Relaxed structures: Fm-3m Au(111) on I4/mcm Fe2B(101)

7 cells of Au(111) on 3 of Fe2B(101), with [1-21] along [010]; the film is strained by +0.9% and −2.6% in the plane and +1.1% along its normal. The learned potential PET-MAD placed the film on the substrate, for up to three pairs of terminations. DFT then relaxed up to 6 Å on each side of the interface, with the rest of the substrate held and the rest of the film rigid, and the same atoms of each slab alone.

The interface (Au35B21Fe42), relaxed in r2SCAN+rVV10:
98
Lattice="-3.0969 4.028 0 -6.3102 -8.0561 0 0 0 35.84" pbc="T T F"
Fe -8.734 -4.581 6.938
Fe -4.566 -4.581 6.938
Fe -3.494 -0.553 6.938
B -7.684 -2.703 7.207
B -3.516 -2.703 7.207
B -2.445 1.325 7.207
Fe -6.671 -6.2 7.477
Fe -5.6 -2.171 7.477
Fe -4.529 1.857 7.477
Fe -6.671 -4.059 8.562
Fe -5.6 -0.031 8.562
Fe -1.432 -0.031 8.562
B -8.755 -3.527 8.832
B -4.587 -3.527 8.832
B -3.516 0.501 8.832
Fe -4.609 -5.678 9.101
Fe -3.538 -1.649 9.101
Fe -2.467 2.379 9.101
Fe -6.708 -6.228 10.187
Fe -5.637 -2.2 10.187
Fe -4.566 1.828 10.187
B -5.658 -4.35 10.456
B -4.587 -0.322 10.456
B -0.419 -0.322 10.456
Fe -7.742 -3.818 10.726
Fe -3.574 -3.819 10.726
Fe -2.503 0.21 10.726
Fe -4.645 -5.706 11.811
Fe -3.574 -1.678 11.811
Fe -2.503 2.351 11.811
B -6.729 -5.174 12.081
B -5.658 -1.146 12.081
B -1.49 -1.146 12.081
Fe -6.742 -7.331 12.348
Fe -5.677 -3.302 12.345
Fe -4.602 0.724 12.349
Fe -7.787 -3.832 13.446
Fe -3.623 -3.829 13.433
Fe -2.541 0.194 13.438
B -7.776 -5.97 13.67
B -6.709 -1.937 13.662
B -2.543 -1.947 13.667
Fe -5.708 -5.461 13.995
Fe -4.643 -1.439 13.99
Fe -3.566 2.587 13.997
Fe -6.836 -7.348 15.037
Fe -5.778 -3.314 15.022
Fe -4.698 0.696 15.024
B -7.87 -2.806 15.365
B -3.696 -2.801 15.353
B -2.624 1.21 15.365
Fe -7.823 -4.983 15.62
Fe -2.578 -0.959 15.601
Fe -6.746 -0.934 15.61
Fe -5.741 -5.464 16.761
B -8.822 -3.563 16.817
B -4.69 -3.566 16.781
Fe -4.64 -1.485 16.821
B -3.596 0.434 16.765
Fe -3.621 2.552 16.786
Fe -2.59 -3.095 17.176
Fe -6.747 -2.934 17.173
Fe -1.512 0.809 17.181
Au -7.865 -5.061 18.536
Au -3.628 0.764 19
Au -6.009 -0.995 19.092
Au -5.456 -6.525 19.219
Au -5.441 -3.787 19.214
Au -3.35 -2.041 19.365
Au -1.1 -0.512 19.355
Au -6.679 -2.457 21.528
Au -2.191 1.018 21.512
Au -6.3 -5.324 21.592
Au -8.894 -4.175 21.615
Au -4.434 -0.711 21.604
Au -4.004 -3.647 21.659
Au -1.734 -1.921 21.683
Au -6.845 -6.92 23.997
Au -4.599 -5.194 23.997
Au -7.27 -4.043 23.997
Au -5.025 -2.317 23.997
Au -2.78 -0.591 23.997
Au -5.451 0.56 23.997
Au -3.205 2.287 23.997
Au -7.872 -5.587 26.398
Au -5.626 -3.861 26.398
Au -8.297 -2.71 26.398
Au -3.381 -2.135 26.398
Au -6.052 -0.984 26.398
Au -1.136 -0.408 26.398
Au -3.807 0.743 26.398
Au -6.228 -5.399 28.86
Au -8.899 -4.248 28.86
Au -3.982 -3.672 28.86
Au -6.653 -2.521 28.86
Au -1.737 -1.946 28.86
Au -4.408 -0.795 28.86
Au -2.163 0.931 28.86

The strained slab of Fm-3m Au(111) alone (Au35), relaxed in r2SCAN+rVV10:
35
Lattice="-3.0969 4.028 0 -6.3102 -8.0561 0 0 0 23.04" pbc="T T F"
Au -5.213 -6.637 6.727
Au -7.885 -5.486 6.727
Au -5.639 -3.76 6.727
Au -3.394 -2.034 6.727
Au -6.065 -0.883 6.727
Au -1.149 -0.307 6.727
Au -3.82 0.843 6.727
Au -6.251 -5.32 9.151
Au -8.923 -4.169 9.151
Au -4.006 -3.593 9.151
Au -6.677 -2.443 9.151
Au -1.761 -1.867 9.151
Au -4.432 -0.716 9.151
Au -2.187 1.011 9.151
Au -6.86 -6.897 11.524
Au -4.615 -5.171 11.524
Au -7.286 -4.02 11.524
Au -5.04 -2.294 11.524
Au -2.795 -0.567 11.524
Au -5.466 0.584 11.524
Au -3.221 2.31 11.524
Au -7.887 -5.564 13.925
Au -5.642 -3.838 13.925
Au -8.313 -2.687 13.925
Au -3.396 -2.111 13.925
Au -6.068 -0.96 13.925
Au -1.151 -0.385 13.925
Au -3.822 0.766 13.925
Au -6.243 -5.375 16.387
Au -8.914 -4.224 16.387
Au -3.998 -3.649 16.387
Au -6.669 -2.498 16.387
Au -1.752 -1.923 16.387
Au -4.423 -0.772 16.387
Au -2.178 0.955 16.387
